Relaxed structures: amorphous SiO2/HfO2 with an oxide layer of 75% B and 25% Mg

Each slab has the added oxide between SiO2 below and HfO2 above. Learned potentials melted, quenched and relaxed it. DFT then relaxed only its middle, for up to 12 steps.

A slab (B6Hf24Mg2O107Si24), relaxed in r2SCAN:
163
Lattice="10.5 0 0 0 10.5 0 0 0 28" pbc="T T F"
O 3.771 7.743 5.098
O 9.585 5.311 5.202
O 9.465 2.635 5.325
O 9.933 0.17 5.376
O 1.26 6.575 5.375
O 5.697 9.625 5.379
O 1.648 9.165 5.476
O 7.476 1.032 5.739
Si 2.315 7.725 5.794
O 9.752 8.157 5.755
Si 10.224 6.617 5.94
O 6.062 6.858 5.869
Si 5.131 8.196 5.885
Si 9.016 1.282 6.092
O 4.958 1.707 6.075
Si 9.757 3.975 6.13
Si 0.182 9.459 6.092
Si 6.038 0.501 6.202
O 5.662 4.224 6.444
O 0.708 3.971 6.847
Si 4.71 3.021 7.013
O 3.136 3.356 7.041
Si 5.891 5.716 7.043
O 8.655 4.036 7.318
O 2.402 7.455 7.404
O 9.818 6.382 7.511
O 4.741 8.423 7.456
O 9.345 1.273 7.713
O 0.458 9.829 7.668
O 6.136 0.165 7.761
Si 1.774 3.389 7.912
O 4.539 5.926 7.935
O 7.151 5.95 8.032
Si 8.667 5.42 8.152
Si 3.788 7.325 8.211
O 1.317 1.88 8.343
Si 0.189 0.711 8.502
O 5.104 2.772 8.558
O 1.561 4.66 9
Si 6.034 10.343 9.398
O 9.436 5.28 9.595
O 0.497 7.477 9.584
Si 0.512 5.812 9.69
O 4.501 9.899 9.744
O 3.589 7.507 9.776
O 0.013 0.001 9.926
Si 5.304 2.477 10.11
O 7.168 9.371 10.133
O 6.341 1.254 10.176
Si 0.399 8.928 10.391
Si 3.571 8.877 10.679
O 3.887 2.002 10.759
O 5.793 3.8 10.939
O 1.946 9.21 10.859
O 1.053 5.667 11.205
O 9.553 8.735 11.342
Si 7.925 8.835 11.496
O 7.374 7.336 11.797
O 1.925 3.166 12.003
B 5.303 4.252 12.143
O 4.24 8.734 12.082
Si 3.334 2.352 12.229
Si 1.495 4.681 12.345
O 5.617 5.487 12.638
O 4.444 3.422 12.859
Si 7.04 6.233 12.91
O 7.582 9.696 12.877
O 8.126 5.05 12.952
O 3.107 1.104 13.224
O 2.738 5.308 13.21
O 0.315 4.749 13.449
O 8.789 2.892 13.474
Mg 3.917 9.484 13.725
B 7.942 3.953 13.801
O 0.104 1.452 14.092
B 7.134 9.85 14.142
B 9.446 2.166 14.401
O 7.146 7.054 14.367
O 0.651 7.374 14.48
O 5.756 9.982 14.484
Si 2.976 4.631 14.647
Si 0.313 5.812 14.642
O 7.016 3.958 14.76
Hf 1.844 1.325 14.922
O 3.703 7.707 14.927
O 2.737 3.106 15.007
O 2.383 9.909 15.035
O 7.901 9.987 15.309
O 4.257 5.253 15.395
O 9.529 5.441 15.497
O 1.699 5.332 15.563
O 8.997 2.085 15.683
B 4.288 6.723 15.73
B 6.888 7.054 15.684
Hf 1.825 8.228 15.843
Mg 5.97 4.444 16.225
O 5.654 6.823 16.209
Hf 5.825 0.045 16.444
Hf 9.254 0.404 16.677
O 7.818 7.223 16.744
O 0.147 9.37 16.653
O 4.185 1.04 16.767
O 0.752 1.459 16.789
O 3.418 6.822 16.999
O 7.286 1.07 17.244
O 0.551 6.932 17.304
Hf 9.173 5.614 17.382
O 7.779 4.329 17.729
Hf 1.959 5.398 17.675
O 5.454 3.413 17.792
O 5.623 9.11 17.842
O 2.577 3.592 18.08
O 0.173 4.427 18.086
O 2.232 8.93 18.17
Hf 4.016 2.17 18.429
O 8.846 9.474 18.435
Hf 0.7 2.47 18.483
Hf 0.202 8.494 18.509
Hf 7.255 2.587 18.561
Hf 3.937 7.949 18.643
Hf 7.338 8.079 18.621
O 9.279 1.748 18.822
O 9.106 6.912 19.045
O 5.721 6.901 19.143
O 2.217 1.324 19.162
O 5.704 1.339 19.206
O 2.445 6.521 19.213
O 0.462 2.685 20.738
O 3.967 2.684 20.731
O 7.466 2.686 20.734
O 0.467 7.936 20.748
O 3.969 7.937 20.748
O 7.47 7.939 20.749
O 0.466 0.158 20.935
O 3.966 0.157 20.934
O 7.466 0.158 20.942
O 0.468 5.41 20.935
O 3.968 5.411 20.931
O 7.467 5.413 20.936
Hf 2.216 1.275 21.218
Hf 5.716 1.273 21.22
Hf 9.216 1.276 21.223
Hf 2.218 6.527 21.229
Hf 5.717 6.528 21.228
Hf 9.218 6.529 21.23
Hf 0.466 3.939 22.322
Hf 3.966 3.938 22.316
Hf 7.465 3.937 22.32
Hf 0.466 9.192 22.33
Hf 3.966 9.192 22.331
Hf 7.467 9.19 22.334
O 2.218 2.646 22.687
O 5.715 2.644 22.689
O 9.213 2.646 22.695
O 2.218 5.086 22.749
O 5.714 5.085 22.749
O 9.216 5.086 22.75
O 2.216 7.898 22.702
O 5.718 7.896 22.704
O 9.219 7.898 22.705
O 2.216 10.342 22.752
O 5.713 10.339 22.755
O 9.217 10.341 22.756

A slab (B6Hf24Mg2O107Si24), relaxed in r2SCAN:
163
Lattice="10.5 0 0 0 10.5 0 0 0 29" pbc="T T F"
O 0.125 0.099 5.486
O 0.422 7.996 5.543
O 2.744 9.601 5.693
O 8.546 9.056 5.79
O 8.246 1.367 5.91
Si 1.164 9.407 5.952
O 7.656 3.997 6.095
O 8.871 6.288 6.053
Si 9.131 0.048 6.193
Si 9.46 7.758 6.273
O 4.395 0.877 6.643
O 6.388 6.367 6.63
O 4.925 8.612 6.708
Si 7.702 5.45 6.829
Si 7.792 2.586 6.9
Si 3.871 9.848 6.878
O 3.899 6.18 7.35
Si 5.206 7.167 7.391
O 3.931 3.467 7.454
O 6.352 2.299 7.554
O 1.158 9.436 7.563
Si 4.771 2.083 7.686
O 9.299 10.493 7.822
O 9.624 7.905 7.909
O 8.867 2.793 8.111
Si 3.706 4.853 8.286
O 7.91 5.144 8.435
Si 10.282 9.322 8.37
O 3.472 9.816 8.465
O 2.251 5.004 8.985
O 5.641 7.363 8.956
O 4.45 1.598 9.199
Si 8.786 3.986 9.222
O 4.785 4.983 9.529
O 10.252 4.603 9.639
Si 3.547 0.318 9.724
O 10.06 9.615 9.959
O 2.038 0.743 10.159
Si 1.28 4.604 10.185
Si 5.457 6.315 10.168
O 8.183 3.323 10.549
O 1.722 3.196 10.791
O 4.172 9.92 10.934
O 6.82 5.901 10.96
O 0.055 7.534 11.08
Si 1.294 1.721 11.236
O 4.57 7.182 11.213
O 8.02 8.173 11.235
Si 9.538 8.776 11.227
O 10.185 1.664 11.305
O 1.704 5.649 11.351
Si 8.772 2.408 11.788
Si 4.003 8.573 11.817
Si 1.311 7.069 11.947
Si 7.564 6.839 12.039
O 2.431 8.221 12.056
O 7.708 1.379 12.334
O 2.002 1.4 12.661
O 9.611 9.441 12.703
O 8.901 6.214 12.787
O 9.18 3.494 12.958
O 4.767 8.876 13.224
O 6.534 6.972 13.283
O 0.718 6.825 13.444
B 9.987 6.365 13.692
B 1.976 0.743 13.833
O 1.054 10.284 14.145
Mg 7.26 1.339 14.169
O 6.511 3.617 14.193
Si 5.627 7.952 14.244
Si 10.006 9.896 14.198
Hf 8.336 4.319 14.515
O 9.048 0.581 14.772
O 2.913 0.997 14.8
O 9.665 5.968 14.951
O 6.794 8.671 15.112
O 4.199 3.646 15.2
O 4.532 7.207 15.206
O 9.912 8.695 15.313
O 0.214 2.137 15.46
Si 5.697 3.199 15.536
O 8.444 2.707 15.629
O 1.978 4.083 15.568
O 6.097 1.645 15.82
B 9.421 1.628 15.809
O 7.36 5.719 15.813
Hf 8.262 7.476 15.79
B 2.579 0.66 16.089
B 3.264 4.025 16.069
Si 1.214 2.905 16.409
B 4.427 7.092 16.577
O 2.37 9.978 16.646
Mg 0.946 8.698 16.77
O 2.277 1.757 16.959
O 6.066 3.835 17.009
O 9.229 1.19 17.16
O 3.217 7.041 17.271
O 3.406 4.258 17.419
O 5.523 7.064 17.387
O 0.676 3.789 17.64
Hf 7.347 2.148 17.656
O 0.495 7.063 17.678
O 8.272 7.267 17.691
O 8.416 3.899 18.015
Hf 7.064 5.506 17.979
Hf 1.733 5.571 18.112
O 4.189 0.225 18.231
O 7.292 0.227 18.385
O 0.495 9.707 18.431
Hf 2.268 0.293 18.822
Hf 9.387 0.225 19.095
O 5.839 2.296 19.127
Hf 4.406 3.64 19.23
Hf 4.391 7.364 19.235
O 0.47 1.662 19.314
Hf 9.958 3.439 19.326
O 5.528 5.38 19.277
Hf 9.616 7.151 19.266
Hf 5.609 0.108 19.474
O 0.333 5.366 19.545
O 5.755 8.668 19.633
O 8.445 2.045 19.72
O 3.077 2.117 19.723
O 3.021 5.577 19.665
O 8.234 5.747 19.706
O 2.93 8.918 19.691
O 8.733 8.921 19.783
O 4.32 0.237 21.345
O 4.32 3.744 21.35
O 4.319 7.237 21.347
O 9.572 0.238 21.357
O 9.571 3.741 21.358
O 9.572 7.235 21.357
O 1.793 0.237 21.543
O 7.045 0.238 21.547
O 1.79 3.741 21.537
O 7.046 3.739 21.547
O 1.79 7.234 21.543
O 7.044 7.239 21.549
Hf 2.909 1.99 21.825
Hf 8.162 1.988 21.837
Hf 2.91 5.488 21.829
Hf 8.162 5.49 21.841
Hf 2.908 8.986 21.827
Hf 8.16 8.989 21.839
Hf 0.327 0.236 22.938
Hf 5.57 0.237 22.931
Hf 0.328 3.737 22.938
Hf 5.574 3.739 22.934
Hf 0.325 7.236 22.941
Hf 5.57 7.238 22.935
O 4.277 1.989 23.299
O 9.532 1.988 23.312
O 4.276 5.497 23.308
O 9.529 5.494 23.317
O 4.277 8.989 23.3
O 9.533 8.99 23.31
O 1.475 1.99 23.354
O 6.719 1.988 23.358
O 1.474 5.483 23.361
O 6.718 5.487 23.363
O 1.475 8.985 23.36
O 6.719 8.989 23.363

A slab (B6Hf24Mg2O107Si24), relaxed in r2SCAN:
163
Lattice="10.5 0 0 0 10.5 0 0 0 28" pbc="T T F"
O 7.008 1.477 5.005
O 7.602 4.289 5.038
O 7.91 9.407 5.09
O 3.692 1.853 5.205
O 3.615 4.779 5.305
O 8.846 6.849 5.263
O 2.352 7.379 5.38
O 5.194 10.15 5.409
O 0.074 8.82 5.613
Si 6.789 10.482 5.649
O 2.514 9.981 5.707
Si 7.038 2.917 5.774
Si 9.007 8.393 5.816
Si 7.943 5.652 5.91
Si 3.836 0.393 5.959
Si 3.943 3.288 5.959
Si 2.973 6.073 6.128
Si 1.629 8.667 6.101
O 6.534 6.389 6.222
O 5.534 3.272 6.315
O 8.116 2.613 6.941
O 1.665 5.462 6.879
O 4.109 6.675 7.134
O 2.869 3.189 7.189
O 8.678 5.124 7.274
O 6.96 10.434 7.27
O 8.649 8.45 7.414
O 0.127 3.354 7.493
O 3.984 0.674 7.564
Si 5.672 6.67 7.554
Si 1.584 4.051 7.657
O 1.655 8.47 7.727
Si 9.042 3.619 7.788
O 6.181 8.06 8.249
Si 7.398 9.168 8.19
O 5.913 5.393 8.522
Si 3.842 0.677 9.214
O 1.522 4.24 9.269
Si 1.886 8.726 9.334
O 9.183 3.631 9.402
O 2.728 10.077 9.486
O 7.55 9.547 9.736
O 5.349 0.426 9.758
Si 0.083 4.34 10.006
O 2.865 7.631 10.049
Si 6.206 5.464 10.096
O 10.202 5.916 10.102
O 0.494 8.954 10.154
O 3.299 1.84 10.268
O 7.565 6.257 10.38
Si 6.229 9.899 10.645
O 6.208 3.966 10.722
O 4.95 6.195 10.756
O 5.191 8.734 11.036
Si 8.992 6.287 11.124
Si 4.105 7.518 11.107
O 0.244 3.669 11.456
Si 10.244 8.991 11.614
O 9.212 7.751 11.697
Si 3.373 2.312 11.836
O 3.67 3.938 11.777
O 9.326 10.298 11.901
O 6.882 0.014 11.997
Si 5.271 3.719 12.009
O 5.048 2.1 12.35
O 9.007 5.126 12.267
B 9.791 3.981 12.39
B 8.188 0.187 12.569
O 3.621 7.332 12.612
O 0.891 8.759 12.73
O 2.45 1.858 13.041
O 5.926 4.464 13.253
O 9.674 3.226 13.481
O 8.1 0.772 13.769
Mg 6.052 1.145 13.862
B 1.244 9.099 14.007
Hf 3.611 7.035 14.529
O 0.998 10.357 14.472
O 4 0.261 14.636
O 8.709 8.345 14.702
Si 6.225 4.495 14.838
O 1.878 8.197 14.828
Hf 2.232 1.222 15.005
O 2.298 5.631 15.016
O 10.06 6.24 15.027
Hf 9.724 4.266 15.133
O 7.778 4.598 15.111
B 4.969 9.867 15.145
O 4.741 8.543 15.178
O 5.351 5.782 15.372
B 9.441 7.499 15.359
Mg 8.151 10.112 15.407
O 6.189 10.423 15.409
O 5.665 3.063 15.469
O 0.734 2.691 15.629
Hf 1.329 6.671 16.415
O 10.005 7.811 16.612
O 3.941 1.665 16.928
O 3.312 7.131 16.872
O 8.889 0.798 17.016
Si 5.157 2.748 17.048
O 1.551 0.656 17.099
O 9.425 3.849 17.093
Hf 0.014 2.025 17.384
O 4.327 4.171 17.407
Hf 5.173 6.088 17.403
O 1.384 5.189 17.712
O 7.678 8.145 17.769
O 6.455 2.351 17.957
O 6.806 5.235 17.963
O 5.36 7.92 18.226
B 6.509 8.683 18.238
O 1.19 7.95 18.347
Hf 2.868 1.081 18.61
Hf 9.532 8.032 18.551
Hf 7.778 0.883 18.714
Hf 8.372 4.433 18.711
O 6.442 9.961 18.688
O 1.43 2.619 18.764
Hf 2.709 4.252 18.803
Hf 3.089 7.964 18.754
O 9.105 2.521 19.218
O 3.851 6.053 19.214
O 9.33 6.1 19.227
O 3.616 9.8 19.19
O 3.941 2.634 19.331
O 9.293 9.851 19.282
O 2.71 0.925 20.899
O 7.96 0.908 20.898
O 2.71 4.419 20.892
O 7.96 4.409 20.893
O 2.709 7.927 20.895
O 7.96 7.912 20.896
O 5.239 0.916 21.091
O 10.489 0.918 21.094
O 5.239 4.416 21.088
O 10.489 4.416 21.094
O 5.239 7.919 21.09
O 10.487 7.921 21.095
Hf 4.124 2.667 21.377
Hf 9.375 2.665 21.38
Hf 4.127 6.168 21.374
Hf 9.377 6.165 21.379
Hf 4.122 9.668 21.381
Hf 9.373 9.668 21.383
Hf 1.46 0.921 22.485
Hf 6.708 0.911 22.483
Hf 1.464 4.419 22.48
Hf 6.712 4.411 22.478
Hf 1.462 7.922 22.482
Hf 6.71 7.912 22.481
O 2.76 6.171 22.846
O 0.314 2.671 22.91
O 2.757 2.674 22.854
O 5.563 2.664 22.905
O 8.004 2.66 22.851
O 0.319 6.17 22.905
O 5.566 6.165 22.902
O 8.009 6.156 22.851
O 0.312 9.673 22.911
O 2.755 9.672 22.856
O 5.562 9.664 22.909
O 8.004 9.657 22.857

A slab (B6Hf24Mg2O107Si24), relaxed in r2SCAN:
163
Lattice="10.5 0 0 0 10.5 0 0 0 29" pbc="T T F"
O 0.666 5.363 5.4
O 9.705 2.914 5.482
O 4.953 0.424 5.841
O 2.442 7.147 5.77
O 10.183 0.298 5.909
O 7.594 1.298 5.92
O 0.193 8.203 6.006
O 2.316 9.972 6.007
Si 10.303 4.247 6.215
O 4.221 5.457 6.248
Si 0.956 6.766 6.223
Si 9.18 1.547 6.259
O 5.508 2.968 6.376
Si 6.073 1.426 6.523
O 6.653 5.391 6.513
O 4.506 8.368 6.468
Si 0.749 9.684 6.472
Si 3.874 9.891 6.543
O 9.153 5.271 6.674
Si 3.725 6.947 6.706
Si 5.353 4.503 6.893
O 0.578 3.699 7.537
Si 7.882 5.614 7.519
O 0.909 6.389 7.822
O 9.308 1.839 7.857
O 6.154 0.969 8.088
O 0.769 9.697 8.105
O 3.804 10.355 8.107
O 7.91 7.113 8.169
O 3.369 6.848 8.302
O 5.13 4.514 8.514
Si 10.492 2.656 8.632
O 7.689 4.542 8.74
O 1.204 1.643 9.01
Si 2.011 6.292 9.008
Si 4.909 0.551 9.057
Si 0.938 0.1 9.442
O 6.667 8.906 9.508
Si 6.327 4.762 9.598
Si 7.409 7.464 9.649
O 2.166 4.829 9.713
O 4.508 1.891 9.821
O 9.879 3.329 9.941
O 6.357 6.302 10.115
O 1.623 7.324 10.199
O 10.063 0.011 10.289
O 2.204 10.25 10.389
O 4.83 10.049 10.597
O 8.629 7.638 10.712
O 6.228 3.695 10.768
Si 6.438 9.647 10.948
O 7.482 0.387 10.991
Si 4.994 2.725 11.151
Si 2.404 4.415 11.289
Si 9.056 0.385 11.506
Si 10.078 3.312 11.55
O 3.728 3.592 11.565
Si 3.209 9.973 11.606
O 1.172 3.504 11.824
Si 1.835 7.196 11.814
O 9.496 1.855 12.061
O 9.373 4.651 12.122
O 2.633 5.814 12.085
O 6.706 8.54 12.065
Si 8.302 8.165 12.248
O 2.752 8.526 12.213
O 5.548 1.799 12.316
O 0.365 6.966 12.46
O 9.095 9.584 12.521
O 3.439 0.638 12.663
Si 9.78 5.895 13.11
O 8.497 6.914 13.241
B 4.77 1.081 13.306
O 5.423 10.3 13.58
O 5.729 5.201 14.115
O 4.686 1.88 14.534
O 10.182 5.258 14.503
O 1.864 6.933 14.699
O 6.727 8.559 14.659
B 6.095 9.763 14.68
O 7.815 2.874 14.948
Hf 6.029 3.626 15.195
B 3.003 6.385 15.264
O 4.125 7.13 15.287
O 10.005 2.019 15.449
Hf 6.044 6.778 15.353
Mg 1.79 8.704 15.61
B 8.848 2.641 15.818
O 2.803 5.189 15.937
O 2.566 10.438 15.86
O 6.031 10.447 15.909
O 9.691 7.463 16.02
O 0.047 9.681 15.991
Hf 0.555 5.955 16.133
Hf 4.134 1.071 16.334
B 9.627 8.757 16.416
Hf 0.85 1.078 16.526
O 6.655 5.164 16.456
O 2.561 2.225 16.98
O 5.159 2.899 17
O 1.646 7.492 17.132
O 8.652 3.012 17.155
O 0.776 4.127 17.172
O 5.884 7.898 17.246
O 8.646 9.026 17.396
Hf 2.89 4.162 17.788
Hf 6.679 9.765 17.778
Mg 7.857 4.695 17.941
O 9.763 5.704 18.079
O 4.923 0.443 18.152
O 10.493 0.958 18.236
O 3.945 5.878 18.438
B 0.292 4.652 18.461
O 7.38 0.914 18.698
O 1.536 5.311 18.928
Hf 9.048 2.052 18.959
Hf 5.588 2.218 18.972
O 7.315 6.182 19.046
Hf 5.463 7.009 19.005
Hf 2.157 7.263 18.999
Hf 8.912 7.475 18.956
O 3.894 3.28 19.37
O 7.236 3.373 19.394
O 10.346 3.64 19.371
O 0.268 8.18 19.425
O 3.824 8.342 19.427
O 7.152 8.665 19.461
O 1.99 2.102 21.103
O 5.493 2.099 21.099
O 8.991 2.103 21.098
O 1.998 7.352 21.085
O 5.493 7.35 21.096
O 8.992 7.353 21.089
O 1.998 4.627 21.288
O 5.495 4.626 21.288
O 8.996 4.63 21.286
O 1.996 9.882 21.282
O 5.497 9.878 21.295
O 8.994 9.88 21.289
Hf 0.244 3.515 21.583
Hf 3.746 3.511 21.582
Hf 7.246 3.513 21.578
Hf 0.245 8.767 21.568
Hf 3.745 8.764 21.574
Hf 7.246 8.765 21.579
Hf 1.994 0.847 22.683
Hf 5.496 0.85 22.684
Hf 8.995 0.851 22.682
Hf 1.998 6.104 22.672
Hf 5.497 6.098 22.679
Hf 8.997 6.102 22.674
O 0.247 7.398 23.039
O 3.74 7.396 23.049
O 0.239 2.147 23.06
O 3.745 2.143 23.058
O 7.243 2.144 23.053
O 0.247 4.958 23.102
O 3.748 4.953 23.104
O 7.247 4.951 23.102
O 7.249 7.393 23.051
O 0.247 10.203 23.099
O 3.742 10.201 23.103
O 7.248 10.201 23.11

A slab (B6Hf24Mg2O107Si24), relaxed in r2SCAN:
163
Lattice="10.5 0 0 0 10.5 0 0 0 29" pbc="T T F"
O 6.724 8.22 5.345
O 9.567 7.525 5.367
O 1.742 6.793 5.822
O 4.538 7.1 5.866
Si 8.147 7.855 6.134
Si 0.199 6.823 6.345
Si 5.357 8.448 6.283
O 7.968 3.675 6.515
O 10.166 5.298 6.594
Si 3.17 6.574 6.594
O 4.016 9.436 6.625
O 6.979 1.038 6.807
O 5.403 3.307 6.795
O 3.407 5.007 6.846
O 8.493 9.266 6.916
O 7.877 6.436 6.979
Si 6.842 2.643 7.143
Si 8.683 5.002 7.2
O 6.141 8.973 7.64
Si 7.304 10.127 7.628
O 0.11 7.643 7.747
Si 4.506 4.257 7.762
O 3.148 7.397 7.999
Si 3.329 9.028 8.074
O 1.824 9.548 8.323
O 5.345 5.358 8.675
O 6.963 2.756 8.753
O 3.683 3.305 8.773
O 8.854 4.557 8.774
Si 0.592 8.653 8.91
O 7.638 0.006 9.155
O 9.391 1.949 9.4
O 4.172 9.455 9.39
O 10.077 9.801 9.394
Si 8.361 3.197 9.533
O 1.157 7.894 10.207
Si 9.725 0.624 10.264
Si 5.5 5.687 10.261
Si 3.68 3.477 10.428
O 4.727 7.084 10.428
Si 7.533 9.647 10.596
O 8.254 8.175 10.689
Si 4.59 8.655 10.715
O 5.018 4.272 10.874
O 6.94 5.96 10.89
O 2.449 4.396 11.014
O 0.534 0.966 11.148
O 8.312 3.488 11.12
O 6.011 9.378 11.104
O 8.539 0.187 11.346
O 3.767 2.065 11.258
Si 7.984 6.903 11.672
Si 1.773 8.132 11.683
O 3.301 8.72 11.704
O 9.21 5.873 11.946
O 1.573 6.676 12.33
Si 8.969 4.306 12.357
Si 2.514 5.366 12.36
O 0.942 9.236 12.527
Si 0.851 0.347 12.596
Si 3.691 1.514 12.774
O 10.401 3.678 12.801
O 3.958 5.752 12.824
O 2.179 1.113 13.114
O 7.528 7.435 13.135
O 4.566 0.229 13.169
O 7.98 4.171 13.605
O 10.233 0.734 13.68
O 1.966 4.448 13.662
B 0.855 3.659 13.777
O 4.199 2.662 13.877
O 6.498 9.386 13.957
B 7.131 8.202 14.187
Mg 4.187 4.709 14.373
O 6.067 5.124 14.62
Si 5.306 10.297 14.56
B 7.306 4.608 14.708
O 0.801 2.862 14.899
Si 0.024 1.44 15.096
B 4.82 2.354 15.11
O 5.61 1.275 15.261
O 7.279 7.745 15.491
O 9.079 1.82 15.738
O 4.493 9.527 15.724
O 7.884 4.524 15.957
O 3.849 5.986 15.996
Mg 5.839 6.415 16.025
O 7.81 10.359 16.022
O 0.71 0.35 16.083
O 4.575 3.271 16.083
B 8.657 0.767 16.466
B 2.946 6.537 16.809
O 2.745 7.814 17.232
Hf 7.469 8.857 17.259
O 5.689 7.747 17.495
O 9.48 8.419 17.575
O 9.242 0.511 17.747
O 2.314 5.607 17.699
Hf 4.221 9.352 17.74
Hf 4.093 4.155 17.835
O 5.944 5.196 17.809
Hf 0.502 9.806 17.806
O 2.313 3.048 17.853
O 9.603 3.158 17.947
Hf 7.948 4.397 17.894
O 9.613 5.658 17.92
O 6.016 10.279 17.986
O 2.512 10.482 17.974
Hf 0.711 4.204 18.387
O 7.38 2.674 18.863
O 4.47 2.636 19.023
O 7.6 7.947 19.19
O 0.83 8.155 19.246
Hf 2.511 1.557 19.293
Hf 5.906 6.72 19.295
Hf 9.49 7.098 19.256
Hf 6.021 1.248 19.369
Hf 9.352 1.724 19.387
Hf 2.461 6.993 19.393
O 4.169 8.056 19.459
O 0.55 0.347 19.599
O 4.101 5.455 19.678
O 4.178 0.295 19.84
O 0.741 2.812 19.804
O 7.695 5.492 19.756
O 7.792 0.385 19.929
O 0.793 5.615 19.857
O 2.455 6.707 21.45
O 9.45 6.712 21.45
O 2.446 1.458 21.458
O 5.958 1.459 21.455
O 9.451 1.465 21.455
O 5.95 6.71 21.452
O 2.452 4.178 21.646
O 5.951 4.18 21.642
O 9.451 4.185 21.65
O 2.449 9.43 21.647
O 9.45 9.435 21.646
O 5.951 9.432 21.651
Hf 0.7 0.05 21.939
Hf 4.2 0.044 21.938
Hf 7.701 0.05 21.94
Hf 0.702 5.297 21.933
Hf 4.201 5.296 21.933
Hf 7.7 5.299 21.932
Hf 2.45 2.711 23.041
Hf 5.952 2.713 23.037
Hf 9.451 2.712 23.041
Hf 2.449 7.958 23.036
Hf 5.95 7.959 23.039
Hf 9.45 7.962 23.034
O 0.698 1.417 23.416
O 4.203 1.415 23.407
O 7.705 1.418 23.415
O 0.703 6.666 23.404
O 4.201 6.663 23.408
O 7.7 6.667 23.407
O 0.702 3.86 23.464
O 4.202 3.857 23.463
O 7.698 3.861 23.462
O 0.699 9.107 23.463
O 4.197 9.106 23.466
O 7.701 9.108 23.465

A slab (B6Hf24Mg2O107Si24), relaxed in r2SCAN:
163
Lattice="10.5 0 0 0 10.5 0 0 0 29" pbc="T T F"
O 8.241 4.316 5.425
O 0.232 5.026 5.544
O 5.349 4.508 5.557
O 10.277 2.437 5.946
O 2.716 5.594 5.958
O 0.695 7.567 6.014
Si 9.689 3.949 6.13
Si 6.854 4.629 6.239
O 0.072 10.287 6.193
O 8.18 1.117 6.387
Si 1.188 6.043 6.362
O 2.595 9.152 6.373
Si 3.985 4.705 6.483
O 5.634 1.477 6.606
Si 9.772 1.103 6.745
O 3.477 3.138 6.721
O 6.851 6.189 6.749
Si 0.996 9.025 6.681
O 5.046 8.304 7.186
Si 7.044 1.832 7.301
Si 4.295 1.884 7.419
O 6.988 3.467 7.391
Si 3.743 9.258 7.523
O 3.729 0.395 7.736
O 4.532 5.652 7.733
Si 5.669 6.847 7.689
O 9.613 4.097 7.758
O 0.929 5.877 7.973
O 0.747 9.041 8.292
O 9.845 1.242 8.396
O 7.288 1.22 8.797
O 4.702 2.615 8.803
Si 10.188 5.199 8.796
O 3.22 8.6 8.916
O 8.946 6.193 9.08
O 6.398 7.083 9.114
Si 8.693 1.482 9.557
Si 1.712 8.785 9.551
Si 7.853 7.012 9.911
O 0.46 4.521 10.043
O 8.501 8.459 10.172
Si 4.306 2.589 10.377
O 8.361 2.837 10.456
O 1.321 7.521 10.502
O 1.551 10.066 10.495
O 8.82 0.342 10.652
O 1.16 2.056 10.662
O 3.12 3.729 10.656
O 3.637 1.17 10.801
Si 1.483 3.613 10.903
Si 2.103 0.858 11.244
O 5.707 2.713 11.168
O 6.373 9.45 11.207
Si 7.989 9.585 11.218
O 7.768 6.418 11.403
Si 7.247 2.844 11.69
O 3.148 8.552 11.99
Si 1.832 7.634 12.053
Hf 5.059 8.301 12.14
O 5.412 6.382 12.302
O 1.068 3.915 12.449
O 7.199 4.215 12.526
Si 6.896 5.79 12.617
O 2.295 6.187 12.645
O 7.681 1.692 12.75
O 8.418 9.672 12.802
O 2.116 0.744 12.866
O 10.328 1.046 12.954
O 0.675 8.188 13.063
Si 8.814 0.678 13.366
Si 1.289 5.168 13.405
B 0.983 0.762 13.659
O 0.013 6.045 13.868
O 5.256 8.875 13.944
O 7.266 6.25 14.126
B 0.098 7.435 14.071
O 2.041 4.624 14.763
O 1.027 0.554 14.994
O 8.786 0.726 14.977
O 10.208 7.967 15.228
B 5.026 8.559 15.235
O 8.559 3.967 15.503
O 0.302 3.188 15.647
O 4.325 7.466 15.693
Mg 7.187 0.067 15.837
B 1.516 3.794 15.807
O 5.397 4.367 15.778
Hf 7.267 5.453 15.917
Mg 3.331 5.618 15.995
B 9.491 3.265 16.142
O 5.626 9.351 16.216
O 5.941 1.564 16.285
Hf 10.358 0.61 16.613
Si 5.602 3.091 16.786
O 2.342 3.713 16.839
O 1.566 6.438 16.99
O 9.26 2.42 17.232
O 8.931 6.132 17.233
O 6.623 6.906 17.184
Hf 10.462 7.521 17.181
O 8.562 10.053 17.223
O 0.656 9.456 17.423
O 3.501 9.609 17.544
O 6.835 3.739 17.682
Hf 4.878 7.906 17.734
O 4.358 2.611 17.765
O 3.958 5.943 17.823
Hf 4.918 0.564 17.979
O 1.266 1.271 18.125
Hf 2.401 2.796 18.74
O 5.916 9.301 18.757
O 6.617 1.198 18.918
B 4.659 5.332 18.863
Hf 2.093 9.596 18.94
Hf 8.068 2.652 18.98
Hf 2.096 6.143 19.041
Hf 7.776 6.204 18.958
O 0.914 7.746 19.149
Hf 7.826 9.887 19.057
O 1.263 4.374 19.172
O 5.825 5.841 19.223
O 3.514 7.932 19.427
O 8.623 7.982 19.409
O 3.534 0.881 19.471
O 8.703 4.493 19.538
O 9.068 0.96 19.568
O 3.848 4.485 19.555
O 2.412 2.725 21.179
O 7.661 2.719 21.18
O 2.41 6.22 21.179
O 7.66 6.222 21.179
O 2.409 9.719 21.178
O 7.66 9.721 21.18
O 4.939 2.72 21.377
O 10.191 2.72 21.375
O 4.939 6.222 21.375
O 10.189 6.216 21.376
O 4.94 9.721 21.376
O 10.187 9.719 21.376
Hf 3.828 0.97 21.66
Hf 9.076 0.97 21.662
Hf 3.825 4.471 21.663
Hf 9.076 4.467 21.663
Hf 3.825 7.971 21.661
Hf 9.075 7.967 21.662
Hf 1.163 2.719 22.766
Hf 6.413 2.72 22.766
Hf 1.163 6.217 22.766
Hf 6.412 6.22 22.765
Hf 1.162 9.718 22.763
Hf 6.414 9.72 22.767
O 2.46 0.971 23.131
O 7.71 0.973 23.137
O 2.459 4.473 23.138
O 7.707 4.471 23.134
O 2.46 7.97 23.136
O 7.711 7.97 23.138
O 0.018 0.97 23.189
O 5.267 0.969 23.191
O 0.016 4.468 23.192
O 5.266 4.471 23.19
O 0.019 7.968 23.186
O 5.268 7.972 23.189
